Relaxed structures: amorphous In35Sn35Al30 oxide

A learned potential made each cell by melting and quenching, and DFT then relaxed it at 0 K.

A cell of the glass, with its volume free (Al11In13O62Sn13), relaxed in r2SCAN+rVV10:
99
Lattice="10.6858 0 0 0 10.6858 0 0 0 10.6858" pbc="T T T"
In 4.783 5.769 0.152
O 9.918 6.856 0.215
O 5.519 7.788 0.319
O 6.137 10.361 0.439
O 9.429 1.321 0.529
O 3.522 9.892 0.503
O 10.49 9.427 0.745
In 1.899 3.816 0.795
Al 7.883 3.877 0.817
O 1.877 7.815 0.93
O 4.79 1.748 1.018
Sn 8.044 6.879 1.136
O 2.992 5.529 1.285
Sn 2.958 0.919 1.457
Al 0.24 7.818 1.625
Al 10.178 0.255 1.668
O 7.013 2.718 1.75
O 8.699 5.039 1.841
Sn 5.061 9.28 1.827
O 5.374 4.749 2.045
Al 5.042 3.004 2.243
O 0.315 3.43 2.213
O 3.062 2.808 2.389
Al 2.488 6.834 2.399
O 1.099 0.541 2.522
O 0.659 6.163 2.551
O 9.367 7.831 2.608
O 6.819 7.315 2.685
O 4.172 7.704 2.665
Al 10.171 4.856 2.752
O 3.698 10.438 2.999
O 9.095 0.147 3.167
In 7.179 1.296 3.217
O 6.394 10.006 3.209
O 1.374 8.262 3.345
Sn 5.277 6.149 3.449
O 5.354 2.265 3.806
In 1.438 2.659 3.767
In 7.995 8.889 3.818
O 3.257 5.93 3.917
Sn 2.032 9.989 4.132
O 9.751 5.032 4.441
In 10.493 7.061 4.52
O 2.364 1.158 4.9
O 6.292 5.411 4.932
O 7.905 1.997 5.088
O 2.193 3.991 5.236
In 9.632 0.672 5.325
O 0.333 9.843 5.331
In 4.249 1.721 5.441
O 0 2.442 5.385
O 8.74 7.771 5.431
Sn 2.726 5.922 5.807
In 8.904 3.779 5.937
O 2.88 9.302 5.918
O 8.038 10.129 6.028
O 5.375 0.013 6.084
O 1.152 7.08 6.096
O 4.435 7.027 6.291
Sn 4.653 8.982 6.748
O 5.674 2.58 6.818
In 6.331 6.111 6.838
Sn 7.013 1.016 6.928
Sn 1.289 3.216 6.885
Al 8.496 8.588 7.014
O 10.487 4.459 7.21
In 1.074 9.071 7.153
O 3.021 2.243 7.356
O 8.698 1.966 7.484
O 7.89 4.841 7.501
O 2.634 4.908 7.522
O 6.678 8.232 7.483
O 9.704 9.687 7.991
O 9.078 7.259 8.203
O 0.784 1.897 8.336
Sn 4.571 3.152 8.436
O 5.535 4.999 8.457
O 4.435 9.101 8.698
O 6.744 0.234 8.796
O 1.995 10.172 8.753
In 9.931 5.491 8.91
O 0.999 7.816 8.916
Al 2.391 1.202 8.964
Al 7.149 4.304 9.042
O 4.211 1.288 9.227
Al 2.474 5.41 9.184
In 9.643 1.852 9.311
O 3.455 6.801 9.451
O 6.333 2.81 9.619
Sn 6.278 9.048 9.559
Sn 9.882 8.535 9.655
O 0.974 4.819 9.834
O 8.769 3.813 9.884
O 3.543 4.105 9.896
Sn 2.671 8.585 9.924
Al 5.703 1.193 10.238
O 7.984 8.457 10.444
O 7.002 5.36 10.64
O 1.92 1.755 10.657

A cell of the glass, with its volume free (Al11In13O62Sn13), relaxed in r2SCAN+rVV10:
99
Lattice="10.6462 0 0 0 10.6462 0 0 0 10.6462" pbc="T T T"
Sn 3.734 4.863 0.091
O 5.734 4.418 0.244
Al 0.275 9.326 0.287
O 10.622 7.501 0.544
Al 6.201 0.061 0.609
O 0.952 0.489 0.721
In 9.233 1.109 0.926
O 9.357 3.93 0.934
O 3.927 6.741 1.111
O 7.343 7.149 1.122
In 3.014 1.136 1.182
In 9.25 6.019 1.195
Sn 1.867 7.171 1.264
O 5.211 1.328 1.351
O 9.519 9.747 1.385
In 6.06 3.16 1.981
O 3.612 4.261 2.029
O 7.922 2.165 2.186
O 1.066 5.604 2.246
O 6.723 9.854 2.177
O 3.827 10.16 2.492
Al 7.334 8.181 2.557
O 1.162 8.73 2.584
O 0.115 2.741 2.8
Al 9.08 3.358 2.861
In 4.713 6.04 2.928
Al 10.087 9.106 2.923
O 2.58 1.976 3.098
Sn 1.841 3.923 3.051
O 8.852 5.096 3.122
O 8.926 7.87 3.285
Sn 5.487 0.24 3.463
O 6.012 4.596 3.537
O 6.123 7.556 3.698
In 0.889 1.09 3.846
O 3.106 6.985 3.816
O 5.452 2.138 3.89
In 2.882 8.998 3.881
O 9.859 10.543 3.934
O 8.617 2.683 4.632
O 3.233 4.367 4.637
In 9.668 6.109 4.666
O 0.759 4.567 4.801
O 7.096 10.61 5.039
O 0.651 7.339 5.113
O 4.519 10.098 5.096
O 1.716 10.152 5.139
Sn 5.08 3.639 5.195
Al 6.42 6.952 5.317
Sn 2.21 6.022 5.407
Sn 8.95 0.77 5.547
O 5.115 5.781 5.719
O 0.248 1.728 5.779
O 8.048 6.691 5.823
Al 8.161 3.411 6.184
In 2.967 0.521 6.437
O 4.129 2.313 6.508
O 6.534 3.805 6.522
O 9.428 4.593 6.574
Sn 5.999 9.96 6.608
Sn 0.561 3.472 6.719
O 2.985 7.342 6.717
O 5.897 7.999 6.66
In 0.725 8.759 6.675
O 9.517 9.812 6.733
O 8.465 1.945 7.15
O 1.808 5.028 7.182
Sn 4.626 6.451 7.544
O 1.914 2.041 7.733
O 10.513 7.22 7.797
O 4.476 10.407 7.757
In 8.462 6.375 7.856
O 1.931 9.879 7.946
O 7.298 10.592 7.999
Al 8.777 9.61 8.374
Sn 3.776 2.441 8.592
O 4.323 4.608 8.625
O 6.472 5.901 8.587
O 0.252 3.814 8.736
Al 7.47 1.669 8.76
Sn 0.692 5.78 8.827
O 5.729 2.355 8.895
O 7.966 8.155 8.855
O 7.832 3.467 9.12
Al 6.2 4.146 9.115
In 0.896 0.911 9.226
O 4.35 7.531 9.155
Sn 3.527 9.391 9.303
O 10.193 9.864 9.385
O 9.409 5.587 9.623
O 9.758 1.886 9.734
O 3.18 0.692 9.758
Al 9.435 3.68 9.826
In 6.333 7.652 10.035
O 2.064 5.901 10.2
O 7.502 0.754 10.36
O 2.98 3.045 10.371
O 5.312 9.487 10.405
O 2.077 8.794 10.614

A cell of the glass, with its volume free (Al11In13O62Sn13), relaxed in r2SCAN+rVV10:
99
Lattice="10.7354 0 0 0 10.7354 0 0 0 10.7354" pbc="T T T"
Sn 6.705 2.003 0.208
Al 7.871 4.995 0.227
O 1.321 9.826 0.452
In 3.601 3.78 0.622
O 9.539 5.564 0.591
In 4.938 6.687 0.619
Al 10.722 4.308 0.826
O 1.538 5.18 0.797
Sn 1.704 1.061 0.907
O 9.059 8.857 0.888
O 5.559 8.788 0.959
O 6.619 5.684 1.246
O 3.005 7.548 1.176
O 3.549 0.458 1.33
O 7.875 3.419 1.34
O 5.202 2.727 1.445
O 10.551 0.865 1.489
O 7.351 0.864 1.751
Al 1.608 6.664 1.816
In 7.234 9.573 1.982
O 2.388 2.675 2.066
Sn 10.62 9.578 2.072
In 3.527 9.271 2.194
O 4.217 5.163 2.277
O 10.486 3.681 2.443
O 0.252 7.599 2.485
In 9.108 1.882 2.608
In 6.207 4.283 2.723
In 4.287 1.566 3.04
O 1.599 10.069 3.139
O 4.977 10.323 3.343
O 9.086 10.292 3.309
O 1.808 5.781 3.41
Sn 1.391 3.513 3.659
O 6.985 8.564 3.832
O 5.853 2.604 3.946
O 3.973 7.838 3.901
Sn 3.793 5.77 4.203
O 0.541 1.808 4.25
O 5.833 5.642 4.384
In 10.634 6.596 4.377
Al 1.513 0.386 4.567
O 8.554 2.337 4.602
O 3.147 3.728 4.678
O 3.12 1.134 4.808
O 8.703 5.66 4.771
Sn 5.275 9.1 4.859
O 9.972 8.428 5.031
O 0.372 4.522 5.132
Sn 8.322 9.465 5.084
Sn 6.738 2.038 5.602
Sn 9.256 3.904 5.62
Al 7.053 5.913 5.622
O 6.739 10.716 5.561
O 0.971 10.324 6.03
Al 3.343 2.322 6.176
O 7.26 4.099 6.15
O 3.445 5.949 6.183
O 7.442 7.652 6.218
O 0.817 6.994 6.304
O 5.063 2.473 6.709
O 4.829 8.95 6.725
In 1.595 5.181 6.844
O 9.097 10.034 6.894
Sn 10.675 8.654 6.965
O 2.278 3.263 7.258
O 2.947 0.901 7.438
O 7.731 1.963 7.432
O 6.095 5.91 7.375
O 9.863 4.049 7.479
Al 1.28 0.375 7.573
In 4.155 7.238 7.617
In 6.093 3.89 8.027
O 0.288 1.681 8.228
Sn 7.253 7.405 8.23
In 7.756 0.094 8.29
O 9.452 7.706 8.36
O 0.949 9.614 8.484
Sn 9.247 2.73 8.83
Al 1.327 3.075 8.836
O 2.497 7.388 8.798
O 1.298 4.878 8.886
In 4.057 1.076 9.129
O 7.072 9.163 9.101
O 5.311 7.556 9.35
O 7.683 3.915 9.517
O 5.204 2.866 9.604
O 3.623 9.718 9.655
Al 1.993 8.858 9.763
O 5.85 0.364 9.914
O 8.408 1.283 9.918
Al 2.061 6.051 9.902
O 7.808 6.538 9.919
Al 5.387 9.3 9.949
O 2.424 2.227 10.079
O 3.754 5.397 10.121
O 10.678 3.174 10.232
Sn 9.603 7.378 10.362
O 0.85 7.403 10.522

A cell of the glass, with its volume free (Al11In13O62Sn13), relaxed in r2SCAN+rVV10:
99
Lattice="10.6532 0 0 0 10.6532 0 0 0 10.6532" pbc="T T T"
O 6.331 1.105 0.044
O 8.518 8.603 0.1
Sn 4.744 5.34 0.233
O 0.401 7.4 0.197
O 1.584 9.946 0.295
Sn 5.065 10.353 0.28
O 8.237 2.7 0.565
Sn 2.258 7.93 0.649
O 4.17 8.608 0.709
O 9.398 0.438 0.764
Al 7.157 4.017 0.78
O 0.111 3.866 0.984
O 6.177 6.65 0.978
Sn 9.982 5.863 1.068
O 5.435 3.75 1.385
O 3.874 0.72 1.636
O 3.629 6.397 1.639
Sn 9.79 2.24 1.705
O 8.254 4.977 1.851
O 6.211 9.544 1.91
In 8.432 9.314 2.05
O 2.589 3.281 2.329
Sn 5.182 7.784 2.385
In 1.957 10.501 2.374
O 0.697 6.153 2.523
O 9.179 7.295 2.507
Sn 4.434 2.453 2.623
O 2 8.399 2.591
O 0.713 1.501 2.754
In 2.464 5.278 3.037
O 10.495 9.631 3.032
Al 7.785 6.088 3.214
Al 0.278 7.872 3.161
O 6.058 1.701 3.482
O 9.122 2.411 3.561
O 6.449 4.824 3.697
O 6.696 7.423 3.705
O 8.02 10.225 3.849
O 4.435 8.879 3.957
In 6.023 10.338 4.093
O 2.985 0.986 4.17
Sn 1.733 2.569 4.225
O 3.857 6.278 4.269
In 7.404 3.089 4.37
O 4.072 3.56 4.378
In 9.791 0.441 4.505
O 1.326 4.434 4.642
Al 5.038 4.99 4.746
O 8.608 5.841 4.781
O 0.546 7.481 4.855
In 10.519 5.603 5.516
Sn 3.618 7.82 5.542
O 0.526 1.698 5.577
Al 3.333 0.311 5.8
O 2.373 9.44 5.809
In 7.398 7.04 5.988
O 5.065 10.641 5.967
O 9.865 9.742 6.147
O 8.403 1.287 6.2
O 5.529 5.917 6.176
O 6.791 3.502 6.261
Sn 0.67 8.474 6.648
O 7.238 8.992 6.588
O 2.232 6.868 6.741
O 9.772 4.325 6.974
O 3.001 1.384 7.129
Al 8.41 10.279 7.061
O 4.613 8.343 7.177
Al 7.034 2.088 7.334
In 10.1 2.32 7.323
O 10.078 6.99 7.304
Al 5.78 9.714 7.449
O 3.637 4.29 7.566
Sn 5.946 4.782 7.842
O 6.812 0.417 7.934
O 7.606 6.055 7.889
Al 3.832 2.601 8.108
O 5.573 2.767 8.22
Al 9.721 5.544 8.305
Sn 2.593 5.778 8.423
O 0.996 9.401 8.368
O 8.306 2.547 8.528
O 9.113 10.436 8.705
O 0.783 5.013 8.837
In 2.153 0.374 8.991
O 4.798 6.292 8.968
Al 4.385 8.164 8.965
O 0.487 1.806 9.063
O 4.076 10.066 9.116
O 6.079 8.733 9.23
O 2.739 7.574 9.384
O 3.123 2.17 9.671
In 7.353 7.149 9.813
Sn 8.091 1.078 9.872
O 6.48 4.695 9.936
O 9.055 5.78 9.954
In 10.329 9.324 10.028
In 1.457 3.365 10.119
O 2.918 4.879 10.286

A cell of the glass, with its volume free (Al11In13O62Sn13), relaxed in r2SCAN+rVV10:
99
Lattice="10.7084 0 0 0 10.7084 0 0 0 10.7084" pbc="T T T"
O 2.804 3.739 0.081
O 0.498 5.512 0.301
O 6.385 7.011 0.264
Sn 0.19 7.534 0.269
Al 9.387 4.969 0.406
O 5.537 10.021 0.518
Sn 1.851 10.323 0.507
O 5.11 1.938 0.742
Sn 9.361 10.389 0.711
In 1.002 2.657 0.769
In 6.902 2.9 0.969
O 5.383 4.727 1.117
O 2.835 6.111 1.14
O 0.273 0.712 1.29
O 1.545 8.538 1.547
Al 4.771 0.45 1.663
O 9.646 8.403 1.711
O 3.04 0.447 1.828
O 4.309 8.212 1.874
Sn 3.586 4.389 2.008
O 9.374 4.739 2.218
In 5.731 6.726 2.303
O 8.441 0.115 2.418
O 1.699 3.705 2.471
Sn 2.665 7.351 2.77
O 7.223 3.033 3.019
O 5.717 0.531 3.135
O 0.739 6.645 3.265
Al 10.396 8.098 3.294
Al 7.078 10.167 3.337
Al 8.111 4.474 3.398
O 3.989 5.893 3.39
O 7.191 5.924 3.434
O 3.975 2.99 3.457
O 6.79 8.454 3.476
O 0.041 2.275 3.691
In 0.192 4.574 3.776
O 0.208 9.636 3.945
In 9.721 0.648 4.236
In 2.102 2.276 4.184
In 5.734 2.46 4.326
Al 7.588 7.277 4.478
O 9.332 7.577 4.717
O 2.648 8.11 4.685
O 7.869 10.581 4.905
O 8.834 4.468 4.984
O 2.952 0.613 5.117
O 1.393 3.887 5.427
In 1.55 9.818 5.509
O 5.73 1.361 6.016
O 5.912 4.011 5.975
Al 2.721 6.949 6.033
O 7.062 6.764 6.053
O 1.104 6.263 6.228
Al 6.821 0.011 6.281
O 10.682 0.523 6.252
O 4.148 5.948 6.28
O 5.447 9.578 6.375
Sn 10.074 7.212 6.611
Sn 7.681 4.848 6.737
Sn 4.116 0.463 6.833
Al 0.786 4.579 6.994
Sn 4.248 4.189 7.194
In 5.365 7.564 7.157
O 0.567 8.739 7.183
O 3.29 2.38 7.308
O 9.666 5.421 7.31
O 3.238 8.03 7.323
O 2.344 10.434 7.594
O 7.73 0.215 7.726
O 7.794 3.158 7.76
O 8.739 8.186 7.753
In 9.629 10.098 7.822
In 1.23 1.513 7.896
O 0.104 3.213 7.916
O 2.323 4.755 8.065
Al 2.073 8.733 8.422
O 6.763 5.982 8.475
O 4.88 0.731 8.682
O 5.957 8.614 8.911
Sn 9.116 2.566 9.018
O 5.063 3.963 9.025
O 10.192 0.896 9.077
O 1.386 7.266 9.287
Sn 7.7 7.581 9.434
In 6.609 0.04 9.533
O 4.277 6.424 9.644
In 3.955 2.267 9.731
Sn 2.378 5.598 9.925
O 3.027 9.248 9.908
O 2.032 1.339 9.984
Al 5.893 5.306 10.047
O 8.206 9.438 10.124
O 0.207 9.439 10.169
O 9.176 6.625 10.318
O 7.972 1.437 10.502
O 9.969 3.333 10.636
O 7.638 4.488 10.577
Sn 4.685 8.273 10.555

A cell of the glass, with its volume free (Al11In13O62Sn13), relaxed in r2SCAN+rVV10:
99
Lattice="10.5755 0 0 0 10.5755 0 0 0 10.5755" pbc="T T T"
O 9.996 1.084 0.143
O 2.951 2.842 0.283
O 6.283 7.38 0.447
Al 5.888 0.11 0.501
Sn 0.976 2.4 0.463
Al 9.732 5.404 0.498
O 5.766 4.671 0.635
O 0.9 6.034 0.559
In 0.844 9.466 0.569
O 5.608 1.869 0.719
O 4.465 9.698 0.778
O 1.981 0.449 1.392
Sn 8.09 8.412 1.456
O 7.15 10.129 1.545
Sn 6.978 3.277 1.565
O 9.328 6.819 1.583
O 3.679 6.975 1.563
O 8.563 4.495 1.72
O 9.784 9.432 2.004
In 5.439 6.162 2.199
O 1.656 8.442 2.229
In 9.414 0.945 2.28
O 0.244 2.646 2.314
In 3.891 2.874 2.255
Sn 1.868 6.418 2.337
Sn 3.385 10.037 2.541
O 2.57 4.581 2.623
O 7.668 1.901 2.827
O 5.639 3.99 3.035
O 7.192 7.145 3.031
O 4.663 1.005 3.146
Sn 8.826 5.769 3.272
O 0.245 5.4 3.393
O 4.62 8.815 3.562
Sn 1.136 3.628 3.855
O 2.705 2.465 4.034
In 0.521 9.085 3.997
O 10.251 0.417 4.131
In 6.498 0.752 4.249
O 4.811 6.182 4.227
O 2.349 10.149 4.261
O 7.737 4.475 4.469
O 1.918 7.275 4.521
O 9.328 7.171 4.62
Al 5.919 4.85 4.767
O 7.841 9.808 4.76
Sn 3.83 7.842 5.108
In 7.351 7.872 5.094
O 10.404 2.956 5.281
In 3.304 1.029 5.379
O 1.699 4.696 5.646
O 7.928 1.631 5.665
O 5.057 3.753 5.79
Sn 9.389 0.183 5.915
In 0.377 6.477 5.894
O 5.271 0.7 6.034
Sn 8.599 3.415 6.029
O 6.604 6.037 6.106
O 10.413 8.923 6.095
O 5.653 8.431 6.214
Sn 3.448 4.45 6.598
O 3.334 9.308 6.569
O 9.399 5.217 6.705
O 3.891 6.465 6.802
O 0.593 0.741 6.993
O 2.974 2.407 6.984
In 0.913 2.925 7.157
Al 7.78 5.63 7.446
Al 5.526 7.03 7.376
Sn 5.083 10.09 7.623
O 7.555 3.878 7.732
O 7.814 7.4 7.788
O 0.633 7.159 7.872
O 8.806 10.512 7.856
In 1.915 9.719 7.955
O 9.623 2.549 8.061
In 9.527 8.52 8.166
O 2.237 4.348 8.281
O 3.562 0.447 8.633
O 6.179 5.872 8.651
O 5.215 8.35 8.673
Al 10.169 0.895 8.762
O 4.811 3.185 8.938
Al 3.141 2.224 8.954
O 1.356 1.815 9.127
Al 8.814 3.709 9.174
O 0.295 9.802 9.201
O 6.155 0.418 9.252
In 1.799 6.18 9.258
Al 6.141 2.166 9.527
Al 5.075 4.832 9.628
O 8.576 5.558 9.624
Al 7.387 6.99 9.598
O 3.837 6.037 9.665
O 2.371 8.353 9.78
O 8.517 8.295 10.071
O 7.617 2.86 10.166
O 10.299 3.89 10.261
Sn 4.237 7.91 10.417
